Relaxed structures from a DFT study of one triplet O2 molecule in amorphous SiO2 with one OH group to six Si (modelled as Si36O75H6)

They can include metastable forms, forms that only their symmetry keeps from distorting, and reference structures, such as a clean host or a free molecule. Many lattices were held, and may come from another functional. Learned potentials proposed many of the starting structures, and made any amorphous part.

A cell of the film with one added O2 (6 H, 77 O and 36 Si atoms, net moment 2 μB), relaxed in r2SCAN+rVV10:
119
Lattice="12.0737 -0.1073 0.0112 -0.1102 12.2191 0.2477 0.0128 0.2441 11.6212" pbc="T T T"
O 10.586 4.297 0.158
Si 12.003 3.584 0.37
Si 4.162 4.426 0.437
O 5.03 8.632 0.508
O 7.75 2.491 0.621
O 5.71 4.082 0.626
Si 11.112 7.736 0.571
O 2.521 9.309 0.572
O 5.647 0.839 0.915
Si 7.267 0.966 0.88
O 11.742 2.094 0.881
Si 7.274 3.994 0.966
O 7.59 8.47 0.972
O 10.208 8.916 1.199
Si 3.888 9.288 1.436
O 0.796 4.502 1.486
O 10.29 0.041 1.695
H 0.06 6.14 1.737
O 3.156 0.804 1.843
O 11.782 6.939 1.824
Si 4.623 0.12 1.946
O 3.445 4.482 1.882
O 4.373 10.773 1.858
Si 8.786 8.822 1.961
Si 11.346 1.171 2.139
O 7.838 0.549 2.365
O 7.549 4.399 2.499
O 0.606 0.522 2.611
Si 2.004 4.229 2.563
O 8.45 10.268 2.567
O 3.634 8.407 2.765
Si 8.962 11.753 2.873
Si 2.05 1.121 2.978
H 0.647 7.984 3.038
O 1.913 2.729 3.137
O 8.853 7.683 3.111
O 10.706 2.106 3.294
O 5.205 0.369 3.432
O 1.758 5.29 3.721
O 1.099 8.575 3.672
O 6.298 2.716 4.032
Si 7.371 3.917 4.029
Si 2.653 8.456 4.068
O 2.459 0.439 4.368
O 9.515 11.726 4.397
Si 5.734 1.335 4.612
O 8.791 3.41 4.592
Si 9.434 7.64 4.623
Si 10.284 2.808 4.676
O 10.64 6.577 4.736
O 6.844 5.134 4.937
O 3.01 9.769 4.936
O 11.305 4.033 4.958
O 2.971 7.171 5.013
O 9.978 9.128 4.965
Si 2.197 5.774 5.214
O 6.867 0.582 5.502
Si 9.454 10.55 5.506
O 4.467 1.645 5.58
Si 11.335 5.478 5.699
O 8.26 7.242 5.654
O 5.395 10.566 5.666
Si 3.11 0.786 5.795
O 10.336 1.767 5.915
O 3.205 4.755 5.944
O 0.792 5.965 6.012
O 7.928 10.421 5.998
H 2.928 3.868 6.212
Si 7.192 6.134 6.161
Si 3.902 10.202 6.192
Si 6.636 11.307 6.365
O 2.077 1.769 6.56
O 5.835 6.876 6.622
H 0.354 10.102 6.616
O 10.366 10.932 6.778
O 3.322 11.606 6.806
O 10.512 5.401 7.085
O 4.125 8.985 7.235
O 1.046 10.079 7.29
O 7.879 5.272 7.366
Si 10.376 1.93 7.531
Si 5.26 7.92 7.721
O 11.916 2.262 7.941
Si 1.325 1.733 7.997
O 9.421 3.161 7.97
Si 9.306 4.783 7.961
O 6.502 11.336 7.998
O 9.883 0.557 8.246
O 6.579 8.748 8.198
O 1.262 0.204 8.441
Si 10.009 11.171 8.354
Si 0.797 10.85 8.692
O 8.738 10.303 8.844
O 4.526 7.066 8.866
Si 7.129 10.106 8.875
O 2.257 2.618 8.967
O 11.303 10.631 9.141
O 2.64 5.259 9.278
O 9.477 5.31 9.467
O 1.764 10.196 9.786
Si 3.413 6.559 9.892
Si 2.268 3.85 9.989
O 2.36 7.709 10.249
O 6.685 10.064 10.45
O 0.775 3.954 10.612
O 6.674 7.426 10.561
O 11.674 0.252 10.826
Si 1.728 9.038 10.895
Si 9.588 5.555 11.04
H 7.022 6.631 10.998
O 3.373 3.574 11.154
O 4.076 6.09 11.299
O 10.125 7.045 11.316
O 0.191 8.719 11.254
H 7.314 11.71 11.278
O 7.906 0.271 11.351
Si 6.491 8.755 11.444
O 8.103 5.31 11.673
O 0.327 11.947 11.698

A cell of the film (6 H, 75 O and 36 Si atoms), relaxed in r2SCAN+rVV10:
117
Lattice="12.0737 -0.1073 0.0112 -0.1102 12.2191 0.2477 0.0128 0.2441 11.6212" pbc="T T T"
O 5.665 4.124 0.233
O 10.562 4.146 0.231
Si 4.093 4.441 0.212
Si 12.015 3.468 0.325
Si 11.219 7.58 0.645
O 5.139 8.592 0.62
O 11.84 1.923 0.713
O 7.681 2.498 0.679
O 2.609 9.251 0.775
Si 7.314 0.938 0.908
Si 7.141 4.004 0.867
O 7.738 8.396 0.931
O 5.707 0.73 0.955
O 10.344 8.804 1.234
O 0.827 4.334 1.466
O 10.357 -0.059 1.63
Si 4.008 9.206 1.582
O 3.473 4.237 1.69
O 3.23 0.684 1.835
H 0.097 5.968 1.814
O 11.809 6.76 1.923
Si 4.704 0.043 2.021
Si 11.44 1.06 2.02
Si 8.896 8.763 1.959
O 4.501 10.676 2.04
O 7.936 0.509 2.369
O 7.109 4.458 2.411
O 0.679 0.394 2.513
Si 2.082 4.066 2.497
O 8.538 10.214 2.542
O 3.784 8.282 2.885
Si 9.052 11.696 2.86
Si 2.104 0.984 2.953
O 1.972 2.59 3.124
O 8.923 7.654 3.137
H 0.742 7.821 3.085
O 10.845 2.049 3.163
O 5.253 0.388 3.496
O 1.953 5.158 3.652
O 1.201 8.447 3.677
Si 7.295 3.942 3.931
O 8.807 3.421 4.113
Si 2.737 8.323 4.135
O 6.256 2.742 4.181
O 2.485 0.282 4.341
O 9.63 11.687 4.381
Si 10.251 2.803 4.456
Si 5.687 1.35 4.717
Si 9.495 7.651 4.652
O 11.248 4.015 4.848
O 10.693 6.587 4.784
O 6.986 5.144 4.946
O 10.044 9.134 4.989
O 3.051 9.637 5.02
O 3.026 7.026 5.067
Si 2.265 5.612 5.191
Si 9.55 10.56 5.542
O 6.808 0.59 5.618
O 4.367 1.61 5.625
O 10.115 1.818 5.736
Si 11.354 5.411 5.668
O 8.306 7.296 5.677
O 5.476 10.476 5.678
Si 3.062 0.661 5.796
O 3.215 4.559 5.946
O 0.837 5.795 5.944
O 8.019 10.5 6.033
Si 7.256 6.168 6.162
Si 3.983 10.125 6.224
Si 6.665 11.286 6.406
O 1.896 1.487 6.533
O 5.864 6.864 6.581
H 2.903 4.032 6.692
O 3.392 11.523 6.813
O 10.455 10.89 6.853
O 10.567 5.325 7.078
H 0.322 10.413 7.092
O 4.196 8.943 7.306
Si 10.181 1.932 7.352
O 7.925 5.38 7.42
Si 5.324 7.857 7.74
O 1.046 10.479 7.731
O 11.736 2.171 7.758
Si 1.207 1.859 7.937
O 9.291 3.171 7.871
O 9.584 0.59 8.034
Si 9.327 4.786 7.965
O 6.501 11.248 8.035
O 6.659 8.656 8.227
Si 9.943 11.259 8.376
O 2.06 3.126 8.491
O 1.311 0.585 8.911
O 4.597 6.95 8.854
Si 7.16 10.033 8.903
O 8.767 10.265 8.861
Si 0.73 11.249 9.122
O 2.351 5.639 9.268
O 11.192 11.093 9.373
O 9.564 5.215 9.496
Si 2.112 4.116 9.762
Si 3.369 6.772 9.868
O 2.628 8.175 10.09
O 1.538 10.559 10.314
O 0.686 3.98 10.515
O 6.719 9.995 10.476
O 6.645 7.351 10.613
O 3.318 3.713 10.782
H 7.09 6.579 11
Si 9.635 5.45 11.077
Si 1.795 9.164 11.057
O 7.967 0.303 11.336
O 3.857 6.203 11.317
H 7.386 11.733 11.271
O 10.233 6.917 11.359
O 0.369 8.473 11.359
Si 6.559 8.695 11.485
O 8.129 5.277 11.681

A cell of the film with one added O2 (6 H, 77 O and 36 Si atoms, net moment 2 μB), relaxed in r2SCAN+rVV10:
119
Lattice="11.9688 -0.2539 -0.1469 -0.2523 11.9555 0.0988 -0.1467 0.0987 11.6706" pbc="T T T"
Si 11.298 1.584 -0.052
O 10.872 9.96 -0.032
O 3.478 0.848 0.066
O 7.779 3.17 0.077
O 5.174 3.308 0.332
Si -0.004 4.651 0.349
Si 8.055 4.772 0.283
O 0.909 1.583 0.378
Si 4.967 9.149 0.366
O 6.621 5.482 0.545
O 4.876 10.767 0.657
Si 5.146 4.849 0.843
O 10.568 1.166 1.324
O 8.859 8.828 1.301
O 9.053 5.108 1.519
O 5.4 8.383 1.71
O 11.601 4.295 1.788
O 1.871 7.055 2.125
O 0.733 7.493 2.24
H 5.632 0.066 2.253
H 6.142 8.667 2.264
O 4.792 4.889 2.393
Si 10.171 4.561 2.531
Si 10.847 0.188 2.584
O 5.438 0.954 2.585
O 9.492 10.983 2.671
O 0.081 11.698 2.736
Si 9.1 9.421 2.79
O 2.869 0.343 2.913
O 9.541 3.241 3.234
Si 4.142 1.155 3.537
H 10.304 7.644 3.564
O 10.247 8.612 3.583
O 7.665 9.415 3.583
Si 1.395 11.442 3.628
O 3.873 2.74 3.694
O 10.545 5.609 3.734
Si 4.586 4.203 3.834
O 1.747 9.845 3.826
O 10.672 1.031 3.986
Si 10.14 2.469 4.528
O 6.049 4.094 4.503
O 3.609 5.21 4.631
O 1.045 5.63 4.907
O 1.344 0.065 5.012
O 4.381 0.507 5.023
Si 11.464 5.103 5.007
O 4.083 9.771 4.958
O 11.266 3.482 5.133
Si 2.571 9.213 5.101
Si 7.555 10.047 5.095
H 9.218 11.639 5.139
O 6.313 11.063 5.189
O 2.618 7.619 5.283
H 6.211 3.779 5.403
Si 2.509 6.008 5.466
O 8.912 10.805 5.519
Si 4.769 11.071 5.64
O 9.056 2.189 5.705
O 7.356 8.84 6.145
O 10.967 5.948 6.288
O 1.905 9.886 6.45
Si 1.001 11.251 6.52
O 11.453 10.545 6.619
O 2.677 5.532 7.02
Si 8.609 2.862 7.121
O 7.01 3.145 7.093
O 8.48 6.675 7.094
O 4.537 10.919 7.232
O 9.364 4.247 7.334
Si 9.795 5.783 7.393
Si 8.163 8.23 7.395
O 1.761 0.338 7.541
O 1.908 3.041 7.48
O 4.489 3.63 7.55
O 9.597 8.938 7.602
Si 2.994 4.19 7.881
Si 10.525 10.205 7.887
O 5.575 1.225 8.023
O 11.629 1.563 8.049
Si 5.771 2.811 8.097
Si 1.287 1.736 8.21
H 2.295 9.146 8.275
O 9.646 11.493 8.293
O 9.009 1.929 8.381
Si 5.106 11.646 8.549
O 7.285 8.404 8.738
Si 10.272 0.994 8.76
O 10.405 6.176 8.829
O 6.487 10.921 8.976
O 2.708 9.182 9.15
O 11.528 9.885 9.111
O 2.908 4.472 9.467
O 6.127 3.227 9.612
O 1.866 1.734 9.709
Si 6.958 9.6 9.782
O 4.13 11.612 9.84
O 2.079 6.809 10.171
O 10.538 0.877 10.355
Si 9.965 6.333 10.369
Si 2.27 8.379 10.474
O 8.625 5.454 10.627
O 8.277 10.038 10.614
Si 2.57 5.4 10.746
O 9.654 7.858 10.727
O 5.846 9.043 10.799
Si 0.042 10.185 10.795
O 1.077 11.39 11.012
Si 1.846 0.942 11.113
O 0.838 8.827 11.095
O 5.987 1.124 11.243
Si 6.214 2.718 11.154
O 11.007 3.246 11.218
Si 4.668 0.169 11.26
O 11.193 5.854 11.29
Si 9.339 9.222 11.511
O 3.875 5.694 11.644
O 3.386 8.676 11.599
O 1.424 4.705 11.678

A cell of the film with one added O2 (6 H, 77 O and 36 Si atoms, net moment 2 μB), relaxed in r2SCAN+rVV10:
119
Lattice="11.9688 -0.2539 -0.1469 -0.2523 11.9555 0.0988 -0.1467 0.0987 11.6706" pbc="T T T"
Si 11.296 1.597 -0.051
O 10.875 9.967 -0.035
O 3.479 0.855 0.062
O 7.772 3.176 0.067
O 5.166 3.3 0.325
Si 8.039 4.778 0.283
O 0.91 1.602 0.373
Si -0.02 4.671 0.363
Si 4.98 9.152 0.354
O 6.602 5.479 0.547
O 4.868 10.767 0.652
Si 5.129 4.841 0.836
O 10.571 1.162 1.323
O 8.871 8.812 1.297
O 9.033 5.106 1.524
O 5.444 8.388 1.688
O 11.59 4.317 1.803
H 6.181 8.682 2.242
H 5.648 0.066 2.252
O 4.765 4.878 2.386
Si 10.15 4.561 2.535
Si 10.855 0.182 2.58
O 5.453 0.951 2.591
O 9.51 10.967 2.664
O 0.094 11.704 2.734
Si 9.117 9.406 2.786
O 2.885 0.334 2.908
O 9.533 3.229 3.225
Si 4.155 1.143 3.541
H 10.298 7.622 3.573
O 10.262 8.592 3.575
O 7.683 9.403 3.579
Si 1.408 11.437 3.625
O 3.883 2.726 3.707
O 10.51 5.606 3.746
Si 4.576 4.2 3.833
O 1.75 9.839 3.822
O 10.667 1.021 3.984
Si 10.13 2.46 4.521
O 6.041 4.119 4.5
O 3.587 5.196 4.629
O 1.02 5.633 4.881
O 1.363 0.064 5.01
O 4.389 0.485 5.023
Si 11.445 5.097 5.006
O 4.086 9.748 4.961
O 11.254 3.475 5.128
Si 2.57 9.201 5.096
Si 7.571 10.039 5.089
H 9.238 11.631 5.119
O 6.318 11.042 5.178
O 2.602 7.608 5.271
H 6.207 3.799 5.398
Si 2.482 5.998 5.454
O 8.921 10.809 5.513
Si 4.777 11.048 5.638
O 9.042 2.185 5.694
O 7.384 8.834 6.143
O 10.959 5.933 6.298
O 1.91 9.877 6.448
Si 1.019 11.25 6.518
O 11.466 10.562 6.623
O 2.625 5.518 7.007
Si 8.598 2.85 7.115
O 6.999 3.137 7.089
O 8.477 6.669 7.122
O 4.555 10.899 7.233
O 9.352 4.234 7.341
Si 9.79 5.768 7.406
Si 8.195 8.237 7.396
O 1.785 0.329 7.544
O 1.904 3.023 7.466
O 4.478 3.656 7.55
O 4.887 7.387 7.581
O 9.646 8.917 7.575
Si 2.969 4.188 7.873
Si 10.552 10.193 7.89
O 5.529 1.236 8.006
O 11.63 1.534 8.038
Si 5.753 2.819 8.088
Si 1.29 1.723 8.205
H 2.288 9.15 8.295
O 9.655 11.462 8.319
O 9.005 1.903 8.362
Si 5.101 11.656 8.543
O 4.9 6.757 8.631
O 7.34 8.458 8.744
Si 10.272 0.978 8.756
O 10.408 6.154 8.841
O 6.5 10.966 8.977
O 11.555 9.866 9.114
O 2.697 9.195 9.171
O 2.863 4.468 9.459
O 6.118 3.224 9.604
O 1.864 1.737 9.705
Si 6.974 9.644 9.782
O 4.127 11.61 9.836
O 2.065 6.815 10.168
O 10.537 0.895 10.354
Si 9.953 6.346 10.373
Si 2.271 8.38 10.492
O 8.607 5.477 10.633
O 8.273 10.078 10.645
Si 2.55 5.402 10.739
O 9.645 7.882 10.696
O 5.842 9.069 10.768
Si 0.052 10.186 10.804
O 1.075 11.401 11.016
Si 1.844 0.952 11.113
Si 6.208 2.717 11.146
O 0.85 8.835 11.134
O 5.986 1.122 11.238
O 10.993 3.262 11.235
Si 4.664 0.17 11.255
O 11.17 5.876 11.314
Si 9.34 9.234 11.508
O 3.863 5.682 11.628
O 3.403 8.652 11.606
O 1.406 4.726 11.687

A cell of the film with one added O2 (6 H, 77 O and 36 Si atoms, net moment 2 μB), relaxed in r2SCAN+rVV10:
119
Lattice="11.9688 -0.2539 -0.1469 -0.2523 11.9555 0.0988 -0.1467 0.0987 11.6706" pbc="T T T"
Si 11.339 1.61 -0.06
O 10.837 9.947 -0.015
O 3.495 0.827 0.092
O 7.781 3.157 0.124
O 5.168 3.306 0.273
Si -0.004 4.687 0.342
Si 8.052 4.762 0.312
O 0.955 1.632 0.354
Si 4.963 9.139 0.364
O 6.618 5.469 0.576
O 4.905 10.754 0.678
Si 5.138 4.832 0.829
O 10.618 1.184 1.312
O 8.791 8.889 1.317
O 9.057 5.118 1.534
O 5.409 8.354 1.694
O 11.61 4.341 1.783
H 5.637 0.036 2.276
H 6.12 8.676 2.266
O 4.765 4.83 2.377
Si 10.185 4.586 2.543
Si 10.88 0.203 2.577
O 5.422 0.923 2.6
O 9.471 11.053 2.651
O 0.076 11.635 2.702
Si 9.051 9.506 2.796
O 2.869 0.239 2.88
O 9.571 3.263 3.254
Si 4.095 1.108 3.512
O 3.765 2.686 3.615
H 10.218 7.711 3.586
O 10.179 8.68 3.603
O 7.624 9.537 3.603
Si 1.384 11.355 3.597
O 10.561 5.637 3.742
Si 4.535 4.114 3.799
O 7.519 6.521 3.841
O 1.74 9.759 3.803
O 10.805 1.089 3.951
O 6.392 6.809 4.222
Si 10.21 2.477 4.522
O 5.992 3.903 4.457
O 3.604 5.134 4.632
O 1.058 5.671 4.915
O 4.082 9.795 4.942
O 4.318 0.523 5.028
Si 11.478 5.139 5.016
Si 2.592 9.174 5.082
Si 7.525 10.141 5.123
O 1.091 11.942 5.078
O 11.292 3.519 5.156
O 2.716 7.585 5.269
O 6.278 11.144 5.264
H 6.15 3.616 5.366
H 9.124 -0.049 5.455
Si 2.54 5.982 5.465
O 8.874 10.941 5.508
O 9.132 2.131 5.703
Si 4.72 11.1 5.66
O 7.352 8.899 6.139
O 10.979 5.983 6.3
O 1.903 9.825 6.431
Si 1.01 11.199 6.5
O 11.465 10.506 6.633
O 2.702 5.512 7.02
O 8.469 6.714 7.033
Si 8.643 2.852 7.092
O 7.034 3.057 7.059
O 9.325 4.281 7.245
O 4.463 10.923 7.246
Si 9.769 5.811 7.362
Si 8.149 8.259 7.379
O 1.791 0.3 7.5
O 1.988 2.998 7.472
O 4.548 3.658 7.581
O 9.576 8.968 7.619
Si 3.033 4.179 7.887
Si 10.529 10.214 7.903
O 5.529 1.214 8.039
O 11.694 1.559 8.04
Si 5.807 2.788 8.098
Si 1.351 1.696 8.191
H 2.287 9.135 8.28
O 9.67 11.529 8.274
O 9.085 1.979 8.379
Si 5.07 11.632 8.557
O 7.265 8.392 8.723
Si 10.33 1.017 8.753
O 10.33 6.189 8.821
O 6.462 10.903 8.941
O 11.51 9.899 9.144
O 2.657 9.229 9.168
O 2.904 4.471 9.47
O 6.222 3.193 9.601
O 1.933 1.665 9.688
Si 6.935 9.59 9.764
O 4.132 11.586 9.872
O 2.097 6.828 10.148
O 10.59 0.893 10.347
Si 9.922 6.335 10.372
Si 2.25 8.397 10.485
O 8.605 5.428 10.641
O 8.252 10.042 10.594
Si 2.576 5.419 10.736
O 9.588 7.848 10.766
O 5.822 9.034 10.778
Si 0.02 10.183 10.83
Si 1.87 0.927 11.12
O 0.815 8.819 11.12
O 1.055 11.384 11.071
Si 6.24 2.703 11.152
O 11.022 3.27 11.215
Si 4.686 0.156 11.284
O 6.003 1.111 11.252
O 11.179 5.874 11.263
Si 9.292 9.232 11.524
O 3.883 5.707 11.635
O 3.367 8.693 11.61
O 1.425 4.752 11.679

A cell of the film with one added O2 (6 H, 77 O and 36 Si atoms, net moment 2 μB), relaxed in r2SCAN+rVV10:
119
Lattice="11.9688 -0.2539 -0.1469 -0.2523 11.9555 0.0988 -0.1467 0.0987 11.6706" pbc="T T T"
Si 11.321 1.615 -0.06
O 10.856 9.967 -0.021
O 3.496 0.863 0.065
O 7.78 3.174 0.088
O 5.171 3.305 0.296
Si 8.045 4.778 0.293
O 0.937 1.635 0.362
Si -0.01 4.691 0.353
Si 4.966 9.152 0.369
O 6.609 5.48 0.558
O 4.881 10.77 0.658
Si 5.133 4.84 0.826
O 10.598 1.171 1.312
O 8.837 8.841 1.306
O 9.041 5.121 1.528
O 5.411 8.387 1.71
O 11.605 4.348 1.794
H 5.639 0.022 2.23
H 6.15 8.676 2.264
O 4.755 4.859 2.372
Si 10.166 4.58 2.533
Si 10.866 0.188 2.568
O 5.444 0.908 2.569
O 9.491 11.002 2.659
O 0.084 11.666 2.714
Si 9.1 9.44 2.789
O 2.881 0.258 2.874
O 9.56 3.24 3.217
Si 4.131 1.101 3.498
O 3.819 2.68 3.614
H 10.298 7.663 3.568
O 10.259 8.633 3.566
O 7.681 9.441 3.607
Si 1.398 11.38 3.601
O 10.518 5.623 3.747
Si 4.534 4.135 3.792
O 1.746 9.785 3.805
O 10.706 1.037 3.971
Si 10.161 2.472 4.512
O 5.992 3.995 4.466
O 3.542 5.113 4.603
O 5.849 7.018 4.769
O 1.022 5.667 4.896
O 4.094 9.764 4.943
O 1.354 0.012 4.983
O 4.364 0.495 5.003
Si 11.45 5.118 5.009
O 11.273 3.494 5.127
Si 2.59 9.178 5.08
Si 7.58 10.105 5.107
H 9.265 11.684 5.104
O 6.313 11.091 5.19
O 2.673 7.585 5.251
H 6.155 3.685 5.367
Si 2.503 5.981 5.446
O 8.932 10.877 5.515
Si 4.766 11.07 5.631
O 9.073 2.187 5.684
O 5.579 6.752 5.933
O 7.4 8.927 6.187
O 10.963 5.954 6.299
O 1.915 9.844 6.43
Si 1.024 11.217 6.503
O 11.475 10.53 6.633
O 2.67 5.518 7.003
Si 8.614 2.858 7.097
O 7.01 3.106 7.066
O 8.48 6.709 7.075
O 4.528 10.914 7.223
O 9.328 4.266 7.304
Si 9.776 5.795 7.387
Si 8.188 8.261 7.415
O 1.799 0.317 7.506
O 1.942 3.014 7.465
O 4.507 3.652 7.561
O 9.633 8.938 7.641
Si 2.999 4.185 7.872
Si 10.556 10.21 7.911
O 5.54 1.225 8.019
O 11.661 1.542 8.02
Si 5.779 2.806 8.088
Si 1.319 1.707 8.186
H 2.296 9.137 8.293
O 9.665 11.493 8.306
O 9.043 1.94 8.358
Si 5.091 11.643 8.542
Si 10.3 1.002 8.746
O 10.374 6.175 8.831
O 7.302 8.413 8.755
O 6.479 10.926 8.964
O 11.562 9.914 9.138
O 2.676 9.223 9.178
O 2.881 4.475 9.456
O 6.17 3.216 9.596
O 1.886 1.691 9.689
Si 6.951 9.613 9.785
O 4.129 11.605 9.843
O 2.084 6.829 10.153
O 10.571 0.911 10.342
Si 9.941 6.35 10.371
Si 2.26 8.394 10.494
O 8.608 5.466 10.637
O 8.258 10.065 10.628
Si 2.563 5.416 10.73
O 9.626 7.877 10.721
O 5.832 9.049 10.79
Si 0.045 10.194 10.832
Si 1.861 0.949 11.119
Si 6.228 2.715 11.142
O 0.831 8.829 11.134
O 1.078 11.394 11.082
O 6.001 1.12 11.233
O 11.003 3.279 11.233
Si 4.677 0.172 11.258
O 11.177 5.887 11.289
Si 9.319 9.237 11.515
O 3.876 5.697 11.619
O 3.381 8.676 11.617
O 1.417 4.746 11.678

A cell of the film with one added O2 (6 H, 77 O and 36 Si atoms, net moment 2 μB), relaxed in r2SCAN+rVV10:
119
Lattice="11.9688 -0.2539 -0.1469 -0.2523 11.9555 0.0988 -0.1467 0.0987 11.6706" pbc="T T T"
Si 11.3 1.642 -0.078
O 3.466 0.875 0.055
O 7.766 3.204 0.075
O 0.912 1.648 0.345
O 5.156 3.348 0.283
Si -0.016 4.718 0.316
Si 8.041 4.808 0.269
Si 4.959 9.19 0.341
O 6.609 5.514 0.544
O 4.879 10.806 0.643
Si 5.132 4.88 0.821
O 10.575 1.217 1.298
O 8.785 8.916 1.27
O 9.052 5.156 1.49
O 5.421 8.421 1.675
O 11.603 4.378 1.757
H 6.124 8.757 2.249
H 5.631 0.112 2.252
O 4.773 4.894 2.372
Si 10.172 4.62 2.504
Si 10.844 0.234 2.555
O 5.405 1 2.565
O 9.467 11.052 2.644
O 0.06 11.709 2.7
Si 9.031 9.504 2.761
O 2.853 0.317 2.866
O 9.554 3.292 3.202
Si 4.089 1.177 3.494
H 10.178 7.69 3.55
O 7.593 9.556 3.548
O 3.759 2.755 3.613
O 10.142 8.66 3.568
Si 1.372 11.434 3.59
O 10.542 5.666 3.71
Si 4.531 4.182 3.796
O 7.525 6.541 3.754
O 1.718 9.837 3.796
O 10.692 1.086 3.955
O 6.424 6.841 4.194
Si 10.152 2.521 4.496
O 5.983 3.967 4.46
O 3.599 5.212 4.618
O 1.041 5.696 4.886
O 4.064 9.839 4.921
O 1.331 0.069 4.971
O 4.327 0.57 4.998
Si 11.46 5.162 4.982
O 11.27 3.539 5.108
Si 2.567 9.239 5.071
Si 7.518 10.156 5.075
H 9.195 11.732 5.118
O 6.277 11.168 5.208
O 2.661 7.647 5.256
H 6.142 3.689 5.373
Si 2.513 6.04 5.445
O 8.886 10.897 5.492
Si 4.724 11.142 5.624
O 9.066 2.232 5.668
O 7.334 8.931 6.108
O 10.956 6.001 6.265
O 1.891 9.903 6.421
Si 0.995 11.273 6.49
O 11.446 10.577 6.605
O 2.672 5.573 7.001
O 8.456 6.745 7.012
Si 8.604 2.906 7.08
O 6.999 3.148 7.054
O 4.472 10.973 7.212
O 9.319 4.314 7.278
Si 9.759 5.846 7.344
Si 8.138 8.294 7.346
O 1.764 0.371 7.497
O 1.927 3.073 7.457
O 4.499 3.692 7.54
O 9.57 8.998 7.575
Si 2.997 4.234 7.863
Si 10.514 10.248 7.872
O 5.526 1.268 8.009
O 11.644 1.605 8.023
Si 5.768 2.847 8.076
Si 1.302 1.767 8.179
O 9.028 1.992 8.345
H 2.276 9.189 8.272
O 9.65 11.547 8.275
Si 5.064 11.687 8.526
Si 10.282 1.048 8.732
O 7.255 8.442 8.691
O 10.339 6.246 8.79
O 6.453 10.957 8.922
O 11.506 9.906 9.1
O 2.671 9.255 9.153
O 2.9 4.521 9.448
O 6.154 3.258 9.584
O 1.884 1.753 9.677
Si 6.926 9.639 9.734
O 4.112 11.643 9.832
O 2.079 6.866 10.145
O 10.539 0.937 10.329
Si 9.923 6.379 10.339
Si 2.249 8.434 10.473
O 8.597 5.481 10.602
O 8.247 10.085 10.56
Si 2.565 5.456 10.723
O 9.598 7.894 10.729
O 5.815 9.085 10.752
Si 0.013 10.222 10.787
O 1.039 11.436 11.001
Si 1.838 0.979 11.09
Si 6.21 2.754 11.129
O 0.817 8.871 11.104
Si 4.659 0.205 11.248
O 5.977 1.161 11.221
O 10.998 3.304 11.199
O 11.173 5.907 11.234
Si 9.29 9.275 11.483
O 3.867 5.742 11.628
O 3.369 8.722 11.597
O 10.685 10.097 11.615
O 1.413 4.772 11.653

A cell of the film with one added O2 (6 H, 77 O and 36 Si atoms, net moment 2 μB), relaxed in r2SCAN+rVV10:
119
Lattice="11.9688 -0.2539 -0.1469 -0.2523 11.9555 0.0988 -0.1467 0.0987 11.6706" pbc="T T T"
Si 11.25 1.519 -0.044
O 3.945 5.558 -0.002
O 3.432 0.804 0.066
O 7.701 3.125 0.092
O 5.094 3.267 0.241
Si 7.976 4.722 0.348
Si 4.921 9.079 0.345
O 0.868 1.553 0.36
Si -0.067 4.598 0.37
O 4.805 10.688 0.594
O 6.539 5.406 0.659
Si 5.05 4.767 0.854
O 10.546 1.029 1.325
O 8.903 8.72 1.313
O 7.404 11.678 1.496
O 8.993 5.017 1.581
O 5.4 8.339 1.69
O 11.573 4.256 1.817
O 7.913 0.691 2.097
H 6.105 8.696 2.249
O 4.619 4.699 2.385
Si 10.902 0.078 2.587
O 5.332 1.141 2.621
Si 10.139 4.475 2.563
O 0.167 11.684 2.68
Si 9.148 9.257 2.822
O 9.668 10.78 2.758
O 2.928 0.275 2.928
H 6.15 1.572 2.897
O 9.543 3.126 3.239
Si 4.07 1.184 3.633
H 10.223 7.395 3.627
O 10.213 8.366 3.633
O 7.698 9.343 3.583
Si 1.434 11.388 3.617
O 10.509 5.501 3.789
O 1.729 9.787 3.829
O 3.614 2.723 3.901
Si 4.456 4.126 3.876
O 10.695 0.925 3.985
O 5.962 3.875 4.422
Si 10.15 2.358 4.531
O 3.648 5.254 4.691
O 1.04 5.538 4.923
O 1.354 0.028 4.99
Si 11.461 4.997 5.042
O 4.052 9.724 4.963
O 4.396 0.476 5.069
O 11.268 3.373 5.147
Si 2.54 9.175 5.12
Si 7.554 9.989 5.082
O 6.3 10.996 5.144
H 9.289 11.512 5.084
H 6.166 3.67 5.348
O 2.55 7.587 5.325
Si 2.48 5.979 5.507
O 8.889 10.762 5.542
Si 4.768 11.012 5.634
O 9.041 2.083 5.684
O 7.341 8.795 6.146
O 10.976 5.837 6.334
O 1.876 9.864 6.461
Si 0.981 11.232 6.508
O 11.423 10.546 6.595
O 6.961 3.056 7.026
Si 8.562 2.774 7.082
O 2.644 5.5 7.056
O 8.476 6.627 7.08
O 4.552 10.838 7.227
O 9.292 4.174 7.276
Si 9.758 5.695 7.396
Si 8.163 8.184 7.387
O 1.734 0.322 7.526
O 1.852 3.02 7.485
O 4.446 3.574 7.542
O 9.607 8.879 7.575
Si 2.958 4.145 7.896
Si 10.514 10.159 7.866
O 5.537 1.165 8.004
O 11.583 1.512 8.049
Si 5.737 2.748 8.06
Si 1.243 1.706 8.208
H 2.256 9.114 8.299
O 9.618 11.423 8.312
O 8.958 1.86 8.357
Si 5.071 11.59 8.551
O 7.294 8.369 8.734
Si 10.226 0.937 8.756
O 10.323 6.035 8.861
O 6.449 10.877 9.011
O 11.536 9.831 9.074
O 2.684 9.115 9.166
O 2.887 4.416 9.485
O 6.139 3.182 9.56
O 1.828 1.705 9.703
Si 6.915 9.539 9.791
O 4.064 11.585 9.814
O 2.005 6.746 10.164
O 10.479 0.841 10.353
Si 9.891 6.274 10.393
Si 2.226 8.312 10.484
O 8.527 5.45 10.704
O 9.635 7.825 10.678
O 8.206 9.976 10.668
Si 2.51 5.347 10.751
O 5.781 8.945 10.76
Si 0.015 10.142 10.771
O 1.034 11.359 10.989
Si 1.808 0.906 11.103
Si 6.159 2.676 11.103
O 0.802 8.787 11.103
Si 4.613 0.114 11.249
O 5.923 1.087 11.198
O 10.92 3.189 11.275
O 11.111 5.799 11.327
Si 9.314 9.164 11.507
O 3.344 8.561 11.615
O 10.686 10.027 11.596
O 1.353 4.647 11.667
